Relaxed structures: I4/mcm Zr2Ni(101) on Pm-3m YPd3(100)

5 cells of Zr2Ni(101) on 8 of YPd3(100), with [10-1] along [010]; the film is strained by +1.3% and −1.7% in the plane and +0.3% along its normal. The learned potential PET-MAD placed the film on the substrate, for up to three pairs of terminations. DFT then relaxed up to 6 Å on each side of the interface, with the rest of the substrate held and the rest of the film rigid, and the same atoms of each slab alone.

The interface (30 Ni, 72 Pd, 24 Y and 60 Zr atoms), relaxed in r2SCAN+rVV10:
186
Lattice="-8.1659 0 0 -4.083 -16.3319 0 0 0 35.84" pbc="T T F"
Y -8.166 -16.328 6.527
Y -4.083 -16.328 6.527
Y -8.166 -12.245 6.527
Y -4.083 -12.245 6.527
Y -8.166 -8.162 6.527
Y -4.083 -8.162 6.527
Y -8.166 -4.079 6.527
Y -4.083 -4.079 6.527
Pd -10.21 -14.29 6.767
Pd -6.127 -14.29 6.767
Pd -10.21 -10.207 6.767
Pd -6.127 -10.207 6.767
Pd -6.127 -6.124 6.767
Pd -2.044 -6.124 6.767
Pd -6.127 -2.041 6.767
Pd -2.044 -2.041 6.767
Pd -8.167 -14.29 8.612
Pd -4.084 -14.29 8.612
Pd -10.208 -12.248 8.613
Pd -6.126 -12.248 8.613
Pd -8.167 -10.207 8.612
Pd -4.084 -10.207 8.612
Pd -6.126 -8.165 8.613
Pd -2.043 -8.165 8.613
Pd -8.167 -6.124 8.612
Pd -4.084 -6.124 8.612
Pd -6.126 -4.082 8.613
Pd -2.043 -4.082 8.613
Pd -8.167 -2.041 8.612
Pd -4.084 -2.041 8.612
Pd -6.126 0.001 8.613
Pd -2.043 0.001 8.613
Pd -10.209 -14.289 10.676
Pd -6.126 -14.289 10.676
Y -8.169 -12.249 10.682
Y -4.086 -12.249 10.682
Pd -10.209 -10.206 10.676
Pd -6.126 -10.206 10.676
Y -8.169 -8.166 10.682
Y -4.086 -8.166 10.682
Pd -6.126 -6.123 10.676
Pd -2.043 -6.123 10.676
Y -8.169 -4.083 10.682
Y -4.086 -4.083 10.682
Pd -6.126 -2.04 10.676
Pd -2.043 -2.04 10.676
Y -4.086 0 10.682
Y -0.003 0 10.682
Pd -10.197 -16.288 12.697
Pd -6.135 -16.312 12.674
Pd -4.059 -14.251 12.703
Pd -2.054 -8.162 12.709
Pd -8.126 -6.157 12.704
Pd -4.1 -6.18 12.732
Pd -6.122 -4.112 12.653
Pd -2.024 -4.093 12.681
Pd -8.182 -2.052 12.667
Pd -4.049 -2.02 12.659
Pd -8.196 -14.255 12.752
Pd -10.211 -12.262 12.767
Pd -6.146 -12.184 12.769
Pd -8.154 -10.228 12.755
Pd -4.119 -10.208 12.753
Pd -6.12 -8.204 12.789
Pd -6.089 -2.017 14.535
Pd -6.078 -14.218 14.573
Pd -10.198 -10.179 14.598
Pd -1.99 -6.112 14.61
Y -4.135 -4.062 14.579
Y -0.079 -0.054 14.621
Y -8.068 -4.105 14.656
Pd -2.041 -2.061 14.699
Y -4.007 -0.017 14.696
Pd -10.281 -14.33 14.805
Y -4.061 -12.214 14.841
Y -8.221 -8.174 14.787
Pd -6.099 -6.14 14.773
Y -8.269 -12.333 14.933
Pd -6.226 -10.215 14.882
Y -4.054 -8.246 14.889
Pd -3.739 -5.931 16.576
Pd -7.736 -2.129 16.65
Pd -6.086 -0.11 16.605
Pd -2.011 -3.92 16.659
Pd -4.368 -2.253 16.736
Pd -4.384 -14.739 16.808
Pd -8.348 -5.97 16.755
Pd -7.178 -14.806 16.876
Pd -6.177 -12.287 16.923
Pd -6.255 -7.858 16.893
Pd -10.24 -11.19 16.993
Pd -4.714 -10.114 17.291
Pd -10 -8.122 17.531
Pd -9.797 -14.087 17.712
Pd -5.957 -4.813 17.703
Pd -1.905 -1.362 17.742
Zr -7.886 -10.112 17.984
Zr -3.961 -12.887 18.53
Zr -8.347 -3.659 18.565
Zr -4.24 -0.167 18.557
Zr -4.306 -6.967 18.707
Ni -1.924 -5.762 18.768
Ni -5.989 -2.371 18.798
Zr -7.523 -0.171 18.933
Ni -5.82 -15.399 18.971
Zr -3.481 -3.584 18.971
Zr -7.38 -13.311 19.12
Zr -7.544 -6.868 19.14
Ni -9.643 -12.053 19.24
Ni -5.923 -8.986 19.217
Zr -2.999 -9.895 19.279
Zr -9.94 -14.348 20.636
Zr -5.776 -11.102 20.623
Zr -5.964 -4.546 20.597
Zr -1.843 -1.289 20.569
Zr -9.98 -7.683 20.746
Ni -7.608 -2.325 20.85
Ni -7.536 -15.414 20.919
Ni -3.535 -5.577 20.89
Ni -3.336 -12.07 20.991
Ni -7.574 -8.874 20.958
Zr -5.005 -14.305 21.222
Zr -5.114 -1.312 21.217
Zr -9.18 -4.571 21.271
Zr -8.969 -10.956 21.364
Zr -5.062 -7.816 21.416
Zr -3.477 -3.411 22.616
Zr -7.549 -0.163 22.613
Zr -7.481 -13.229 22.655
Zr -3.406 -9.933 22.682
Zr -7.557 -6.678 22.664
Ni -1.01 -2.338 22.949
Ni -9.15 -15.417 22.963
Ni -5.033 -12.143 22.984
Ni -9.138 -8.845 23.04
Ni -5.099 -5.571 22.985
Zr -6.703 -3.374 23.337
Zr -2.602 -0.125 23.345
Zr -10.742 -13.199 23.37
Zr -6.637 -9.93 23.384
Zr -2.603 -6.604 23.399
Zr -5.061 -14.332 24.689
Zr -9.144 -11.066 24.689
Zr -5.061 -7.799 24.689
Zr -9.144 -4.533 24.689
Zr -5.061 -1.266 24.689
Ni -10.76 -15.394 25.028
Ni -6.677 -12.127 25.028
Ni -2.594 -8.861 25.028
Ni -6.677 -5.595 25.028
Ni -2.594 -2.328 25.028
Zr -8.303 -14.335 25.399
Zr -4.22 -11.069 25.399
Zr -8.303 -7.802 25.399
Zr -4.22 -4.536 25.399
Zr -8.303 -1.27 25.399
Zr -10.761 -13.184 26.753
Zr -6.678 -9.917 26.753
Zr -2.595 -6.651 26.753
Zr -6.679 -3.385 26.753
Zr -2.595 -0.118 26.753
Ni -4.165 -15.387 27.097
Ni -8.248 -12.121 27.097
Ni -4.165 -8.854 27.097
Ni -8.248 -5.588 27.097
Ni -4.165 -2.321 27.097
Zr -5.829 -13.183 27.428
Zr -9.912 -9.916 27.428
Zr -5.829 -6.65 27.428
Zr -1.746 -3.384 27.428
Zr -5.829 -0.117 27.428
Zr -8.334 -14.346 28.733
Zr -4.251 -11.079 28.733
Zr -8.334 -7.813 28.733
Zr -4.251 -4.547 28.733
Zr -8.334 -1.28 28.733
Ni -5.89 -15.506 29.009
Ni -9.972 -12.239 29.009
Ni -5.89 -8.973 29.009
Ni -1.807 -5.707 29.009
Ni -5.89 -2.44 29.009
Zr -11.677 -14.398 29.331
Zr -7.594 -11.132 29.331
Zr -3.511 -7.865 29.331
Zr -7.594 -4.599 29.331
Zr -3.511 -1.332 29.331

The strained slab of I4/mcm Zr2Ni(101) alone (30 Ni and 60 Zr atoms), relaxed in r2SCAN+rVV10:
90
Lattice="-8.1659 0 0 -4.083 -16.3319 0 0 0 24" pbc="T T F"
Zr -4.026 -13.125 6.633
Zr -8.109 -9.858 6.634
Zr -4.028 -6.593 6.633
Zr -8.111 -3.326 6.633
Zr -4.027 -0.06 6.633
Ni -5.793 -15.287 6.996
Ni -9.875 -12.021 6.996
Ni -5.792 -8.753 6.996
Ni -1.711 -5.487 6.996
Ni -5.793 -2.221 6.996
Zr -7.428 -13.181 7.287
Zr -3.345 -9.914 7.287
Zr -7.43 -6.646 7.287
Zr -3.346 -3.381 7.287
Zr -7.428 -0.115 7.287
Zr -9.946 -14.323 8.608
Zr -5.863 -11.057 8.609
Zr -9.947 -7.79 8.608
Zr -5.864 -4.524 8.608
Zr -1.781 -1.258 8.608
Ni -7.529 -15.378 8.901
Ni -3.446 -12.111 8.902
Ni -7.529 -8.845 8.902
Ni -3.447 -5.579 8.901
Ni -7.53 -2.312 8.902
Zr -5.017 -14.308 9.258
Zr -9.1 -11.042 9.258
Zr -5.017 -7.775 9.259
Zr -9.101 -4.509 9.259
Zr -5.017 -1.243 9.259
Zr -7.505 -13.201 10.632
Zr -3.422 -9.935 10.632
Zr -7.506 -6.668 10.632
Zr -3.423 -3.402 10.632
Zr -7.505 -0.136 10.632
Ni -9.116 -15.39 10.986
Ni -5.033 -12.124 10.986
Ni -9.116 -8.858 10.986
Ni -5.033 -5.591 10.986
Ni -0.95 -2.325 10.986
Zr -10.732 -13.184 11.338
Zr -6.65 -9.918 11.338
Zr -2.567 -6.652 11.338
Zr -6.65 -3.385 11.338
Zr -2.567 -0.119 11.338
Zr -5.024 -14.329 12.668
Zr -9.107 -11.063 12.668
Zr -5.024 -7.797 12.668
Zr -9.107 -4.53 12.668
Zr -5.024 -1.264 12.668
Ni -10.724 -15.391 13.007
Ni -6.641 -12.124 13.007
Ni -2.558 -8.858 13.007
Ni -6.641 -5.592 13.007
Ni -2.558 -2.325 13.007
Zr -8.266 -14.332 13.379
Zr -4.183 -11.066 13.379
Zr -8.266 -7.8 13.379
Zr -4.183 -4.533 13.379
Zr -8.266 -1.267 13.379
Zr -10.725 -13.181 14.732
Zr -6.642 -9.915 14.732
Zr -2.559 -6.648 14.732
Zr -6.642 -3.382 14.732
Zr -2.559 -0.115 14.732
Ni -4.129 -15.384 15.076
Ni -8.212 -12.118 15.076
Ni -4.129 -8.851 15.076
Ni -8.212 -5.585 15.076
Ni -4.129 -2.319 15.076
Zr -5.793 -13.18 15.407
Zr -9.876 -9.914 15.407
Zr -5.793 -6.647 15.407
Zr -1.71 -3.381 15.407
Zr -5.793 -0.114 15.407
Zr -8.297 -14.343 16.712
Zr -4.214 -11.076 16.712
Zr -8.297 -7.81 16.712
Zr -4.214 -4.544 16.712
Zr -8.297 -1.277 16.712
Ni -5.853 -15.503 16.988
Ni -9.936 -12.236 16.988
Ni -5.853 -8.97 16.988
Ni -1.77 -5.704 16.988
Ni -5.853 -2.437 16.988
Zr -11.64 -14.395 17.31
Zr -7.557 -11.129 17.31
Zr -3.474 -7.862 17.31
Zr -7.557 -4.596 17.31
Zr -3.474 -1.33 17.31

The interface (30 Ni, 72 Pd, 24 Y and 60 Zr atoms), relaxed in r2SCAN+rVV10:
186
Lattice="-8.1659 0 0 -4.083 -16.3319 0 0 0 38.4" pbc="T T F"
Pd -10.209 -16.328 7.698
Pd -6.126 -16.328 7.698
Pd -8.168 -14.287 7.698
Pd -4.085 -14.287 7.698
Pd -10.209 -12.245 7.698
Pd -6.126 -12.245 7.698
Pd -8.168 -10.204 7.698
Pd -4.085 -10.204 7.698
Pd -6.126 -8.162 7.698
Pd -2.043 -8.162 7.698
Pd -8.168 -6.122 7.698
Pd -4.085 -6.122 7.698
Pd -6.126 -4.08 7.698
Pd -2.043 -4.08 7.698
Pd -8.168 -2.039 7.698
Pd -4.085 -2.039 7.698
Y -8.165 -16.329 9.642
Y -4.082 -16.329 9.642
Y -8.165 -12.246 9.642
Y -4.082 -12.246 9.642
Y -8.165 -8.163 9.642
Y -4.082 -8.163 9.642
Y -8.165 -4.08 9.642
Y -4.082 -4.08 9.642
Pd -10.208 -14.287 9.677
Pd -6.125 -14.287 9.677
Pd -10.208 -10.204 9.677
Pd -6.125 -10.204 9.677
Pd -6.125 -6.121 9.677
Pd -2.042 -6.121 9.677
Pd -6.125 -2.038 9.677
Pd -2.042 -2.038 9.677
Pd -8.166 -14.289 11.709
Pd -4.083 -14.289 11.709
Pd -10.208 -12.249 11.709
Pd -6.125 -12.249 11.709
Pd -8.166 -10.206 11.709
Pd -4.083 -10.206 11.709
Pd -6.125 -8.166 11.709
Pd -2.042 -8.166 11.709
Pd -8.166 -6.123 11.709
Pd -4.083 -6.123 11.709
Pd -6.126 -4.083 11.709
Pd -2.043 -4.083 11.709
Pd -8.166 -2.04 11.709
Pd -4.083 -2.04 11.709
Pd -6.125 0 11.709
Pd -2.043 0 11.709
Y -8.155 -16.325 13.705
Y -4.095 -16.32 13.696
Pd -10.197 -14.282 13.725
Pd -6.128 -14.291 13.726
Y -4.066 -12.268 13.713
Y -8.172 -12.243 13.705
Pd -10.204 -10.22 13.717
Y -8.162 -8.188 13.706
Y -4.079 -8.158 13.707
Pd -6.128 -6.124 13.701
Y -8.167 -4.07 13.705
Y -4.088 -4.082 13.689
Pd -6.134 -2.034 13.736
Pd -2.036 -2.029 13.71
Pd -6.115 -10.214 13.756
Pd -2.043 -6.126 13.755
Pd -10.239 -16.293 15.728
Pd -4.01 -10.207 15.746
Pd -8.12 -6.133 15.733
Pd -4.045 -2.05 15.737
Pd -6.092 -16.317 15.795
Pd -8.16 -14.274 15.785
Pd -4.063 -14.31 15.787
Pd -10.176 -12.279 15.828
Pd -6.126 -12.311 15.752
Pd -8.214 -10.224 15.797
Pd -10.174 -8.25 15.792
Pd -6.129 -8.118 15.775
Pd -4.143 -6.105 15.76
Pd -6.101 -4.098 15.762
Pd -2.08 -3.996 15.764
Pd -8.216 -2.029 15.781
Pd -2.08 -6.114 17.436
Pd -6.141 -10.169 17.508
Y -8.239 -16.327 17.605
Pd -6.104 -2.079 17.569
Y -4.13 -12.187 17.672
Y -8.214 -4.123 17.694
Y -4.027 -8.219 17.79
Pd -6.063 -6.084 17.758
Pd -5.994 -14.37 17.876
Pd -10.268 -14.284 17.918
Y -8.027 -12.362 17.861
Pd -10.071 -10.292 17.934
Y -8.151 -8.038 17.853
Y -4.04 -4.007 17.928
Pd -2.075 -1.958 17.928
Y -8.068 -0.102 17.867
Zr -2.174 -6.12 20.018
Zr -6.355 -15.923 20.076
Ni -4.043 -14.642 20.065
Zr -10.418 -12.596 20.11
Zr -6.239 -9.598 20.051
Zr -6.39 -2.727 20.079
Ni -4.023 -1.709 20.073
Zr -5.621 -6.176 20.448
Ni -8.02 -4.994 20.38
Ni -8.116 -11.482 20.49
Zr -9.805 -9.398 20.549
Ni -4.003 -8.312 20.535
Zr -9.74 -15.834 20.585
Zr -5.682 -12.706 20.613
Zr -1.539 -2.808 20.567
Zr -4.026 -3.981 21.935
Zr -8.099 -7.318 21.962
Zr -8.107 -0.644 21.985
Zr -8.149 -13.766 22.058
Zr -4.069 -10.6 22.086
Ni -5.71 -14.81 22.287
Ni -1.592 -5.029 22.315
Ni -5.657 -1.753 22.283
Ni -9.817 -11.534 22.394
Ni -5.726 -8.312 22.356
Zr -3.215 -0.734 22.626
Zr -11.385 -13.809 22.667
Zr -7.309 -10.524 22.734
Zr -3.222 -7.191 22.685
Zr -7.301 -3.959 22.664
Zr -9.785 -15.92 24.009
Zr -9.803 -9.369 24.038
Zr -5.72 -6.118 24.002
Zr -1.626 -2.846 24.004
Zr -5.705 -12.684 24.056
Ni -3.244 -5.039 24.347
Ni -7.315 -1.782 24.35
Ni -7.316 -14.872 24.374
Ni -3.241 -11.592 24.405
Ni -7.336 -8.306 24.372
Zr -4.853 -15.93 24.72
Zr -8.939 -6.11 24.712
Zr -4.851 -2.863 24.708
Zr -8.942 -12.656 24.754
Zr -4.866 -9.374 24.753
Zr -11.404 -13.799 26.055
Zr -7.321 -10.532 26.055
Zr -3.238 -7.266 26.055
Zr -7.321 -3.999 26.055
Zr -3.238 -0.733 26.055
Ni -8.937 -14.86 26.395
Ni -4.855 -11.594 26.395
Ni -8.937 -8.327 26.395
Ni -4.855 -5.061 26.395
Ni -0.772 -1.795 26.395
Zr -6.48 -13.802 26.766
Zr -10.563 -10.535 26.766
Zr -6.48 -7.269 26.766
Zr -2.397 -4.003 26.766
Zr -6.48 -0.736 26.766
Zr -4.856 -15.916 28.12
Zr -8.939 -12.65 28.12
Zr -4.856 -9.384 28.12
Zr -8.939 -6.117 28.12
Zr -4.856 -2.851 28.12
Ni -10.508 -14.854 28.464
Ni -6.425 -11.587 28.464
Ni -2.342 -8.321 28.464
Ni -6.425 -5.054 28.464
Ni -2.342 -1.788 28.464
Zr -8.089 -15.916 28.795
Zr -4.006 -12.649 28.795
Zr -8.089 -9.383 28.795
Zr -4.006 -6.117 28.795
Zr -8.089 -2.85 28.795
Zr -6.511 -13.812 30.099
Zr -10.594 -10.546 30.099
Zr -6.511 -7.279 30.099
Zr -2.428 -4.013 30.099
Zr -6.511 -0.747 30.099
Ni -4.067 -14.972 30.375
Ni -8.15 -11.706 30.375
Ni -4.067 -8.439 30.375
Ni -8.15 -5.173 30.375
Ni -4.067 -1.907 30.375
Zr -9.854 -13.864 30.698
Zr -5.771 -10.598 30.698
Zr -9.854 -7.332 30.698
Zr -5.771 -4.065 30.698
Zr -1.688 -0.799 30.698
